Relaxed structures: P4/mmm NbIr(101) on Pnma Sr2Sn(100)

4 cells of NbIr(101) on 1 of Sr2Sn(100), with [1-1-1] along [010]; the film is strained by +3.0% and −4.3% in the plane and +1.1% along its normal. The learned potential PET-MAD placed the film on the substrate, for up to three pairs of terminations. DFT then relaxed up to 6 Å on each side of the interface, with the rest of the substrate held and the rest of the film rigid, and the same atoms of each slab alone.

The interface (24 Ir, 24 Nb, 12 Sn and 24 Sr atoms), relaxed in r2SCAN+rVV10:
84
Lattice="5.3505 0 0 0 10.0776 0 0 0 51.2" pbc="T T F"
Sr 1.34 8.2 6.702
Sr 1.336 4.123 7.183
Sn 4.017 6.237 7.969
Sn 1.341 1.127 8.419
Sr 4.016 9.497 9.137
Sr 4.018 3.242 10.11
Sr 1.345 6.861 10.564
Sr 1.338 0.743 11.729
Sn 1.338 3.962 12.526
Sn 4.013 9 12.507
Sr 4.013 5.782 13.304
Sr 4.013 1.824 14.435
Sr 1.338 8.253 14.792
Sr 1.338 4.296 15.923
Sn 1.338 1.077 16.72
Sn 4.013 6.116 16.701
Sr 4.013 9.335 17.498
Sr 4.013 3.214 18.629
Sr 1.338 6.863 18.986
Sr 1.338 0.743 20.117
Sn 1.338 3.962 20.914
Sn 4.013 9 20.895
Sr 4.013 5.782 21.692
Sr 4.013 1.824 22.823
Sr 1.338 8.253 23.18
Sr 1.338 4.296 24.311
Sn 1.338 1.077 25.108
Sn 4.013 6.116 25.089
Sr 4.013 9.328 26.097
Sr 4.012 3.063 26.82
Sr 1.379 6.73 27.461
Sn 1.324 3.633 29.211
Sn 3.944 8.537 29.298
Sr 1.284 9.906 30.032
Sr 4.22 5.502 30.156
Sr 3.835 2.02 30.292
Nb 3.895 8.658 32.425
Nb 1.2 3.679 32.486
Nb 2.281 6.147 32.769
Ir 2.686 0.951 32.918
Nb 0.014 1.242 32.962
Ir 3.833 3.662 32.977
Ir 5.007 6.221 33.03
Ir 1.149 8.682 32.978
Ir 1.686 4.985 34.995
Ir 3.083 7.521 34.959
Ir 4.439 9.983 35.015
Ir 0.377 2.563 35.076
Nb 3.011 2.359 35.185
Nb 0.398 7.491 35.244
Nb 1.777 9.958 35.241
Nb 4.334 4.926 35.266
Nb 0.367 0.898 37.452
Ir 3.042 0.898 37.452
Nb 1.705 3.417 37.452
Ir 4.38 3.417 37.452
Ir 0.367 5.937 37.452
Nb 3.042 5.937 37.452
Ir 1.705 8.456 37.452
Nb 4.38 8.456 37.452
Ir 1.623 1.789 39.771
Nb 4.298 1.789 39.771
Nb 0.285 4.308 39.771
Ir 2.961 4.308 39.771
Nb 1.623 6.828 39.771
Ir 4.298 6.828 39.771
Ir 0.285 9.347 39.771
Nb 2.961 9.347 39.771
Nb 1.629 0.262 42.019
Nb 2.967 2.782 42.019
Nb 4.304 5.301 42.019
Nb 0.292 7.821 42.019
Ir 4.302 0.185 42.23
Ir 0.289 2.705 42.23
Ir 1.627 5.224 42.23
Ir 2.964 7.744 42.23
Ir 2.242 1.516 44.291
Ir 3.579 4.036 44.291
Ir 4.917 6.555 44.291
Ir 0.904 9.075 44.291
Nb 4.91 1.495 44.47
Nb 0.897 4.014 44.47
Nb 2.235 6.534 44.47
Nb 3.572 9.053 44.47

The slab of Pnma Sr2Sn(100) alone (12 Sn and 24 Sr atoms), relaxed in r2SCAN+rVV10:
36
Lattice="5.3505 0 0 0 10.0776 0 0 0 38.4" pbc="T T F"
Sr 1.34 8.2 7.102
Sr 1.336 4.123 7.584
Sn 4.017 6.237 8.37
Sn 1.341 1.127 8.82
Sr 4.016 9.497 9.538
Sr 4.018 3.242 10.511
Sr 1.345 6.861 10.964
Sr 1.338 0.743 12.129
Sn 1.338 3.962 12.927
Sn 4.013 9 12.907
Sr 4.013 5.782 13.705
Sr 4.013 1.824 14.835
Sr 1.338 8.253 15.193
Sr 1.338 4.296 16.323
Sn 1.338 1.077 17.121
Sn 4.013 6.116 17.101
Sr 4.013 9.335 17.899
Sr 4.013 3.214 19.029
Sr 1.338 6.863 19.387
Sr 1.338 0.743 20.517
Sn 1.338 3.962 21.315
Sn 4.013 9 21.295
Sr 4.013 5.782 22.093
Sr 4.013 1.824 23.223
Sr 1.338 8.253 23.581
Sr 1.338 4.296 24.711
Sn 1.338 1.077 25.509
Sn 4.013 6.116 25.489
Sr 4.013 9.315 26.257
Sr 4.013 3.212 27.44
Sr 1.338 6.832 27.92
Sr 1.335 0.59 28.869
Sn 4.011 8.966 29.575
Sn 1.335 3.841 30.018
Sr 4.011 5.95 30.805
Sr 4.01 1.899 31.281

The strained slab of P4/mmm NbIr(101) alone (24 Ir and 24 Nb atoms), relaxed in r2SCAN+rVV10:
48
Lattice="5.3505 0 0 0 10.0776 0 0 0 25.6" pbc="T T F"
Nb 5.086 1.165 6.906
Nb 1.073 3.685 6.906
Nb 2.411 6.204 6.906
Nb 3.748 8.723 6.906
Ir 2.415 1.158 7.173
Ir 3.753 3.678 7.173
Ir 5.091 6.197 7.173
Ir 1.078 8.716 7.173
Ir 0.329 2.498 9.191
Ir 1.667 5.018 9.191
Ir 3.004 7.537 9.191
Ir 4.342 10.056 9.191
Nb 2.991 2.434 9.409
Nb 4.329 4.954 9.409
Nb 0.316 7.473 9.409
Nb 1.653 9.993 9.409
Nb 0.317 0.911 11.638
Ir 2.992 0.911 11.638
Nb 1.655 3.43 11.638
Ir 4.33 3.43 11.638
Ir 0.317 5.95 11.638
Nb 2.992 5.95 11.638
Ir 1.655 8.469 11.638
Nb 4.33 8.469 11.638
Ir 1.573 1.802 13.957
Nb 4.248 1.802 13.957
Nb 0.236 4.321 13.957
Ir 2.911 4.321 13.957
Nb 1.573 6.841 13.957
Ir 4.248 6.841 13.957
Ir 0.236 9.36 13.957
Nb 2.911 9.36 13.957
Nb 1.579 0.275 16.205
Nb 2.917 2.795 16.205
Nb 4.255 5.314 16.205
Nb 0.242 7.834 16.205
Ir 4.252 0.199 16.415
Ir 0.239 2.718 16.415
Ir 1.577 5.237 16.415
Ir 2.914 7.757 16.415
Ir 2.192 1.529 18.477
Ir 3.529 4.049 18.477
Ir 4.867 6.568 18.477
Ir 0.854 9.088 18.477
Nb 4.86 1.508 18.655
Nb 0.847 4.027 18.655
Nb 2.185 6.547 18.655
Nb 3.522 9.066 18.655
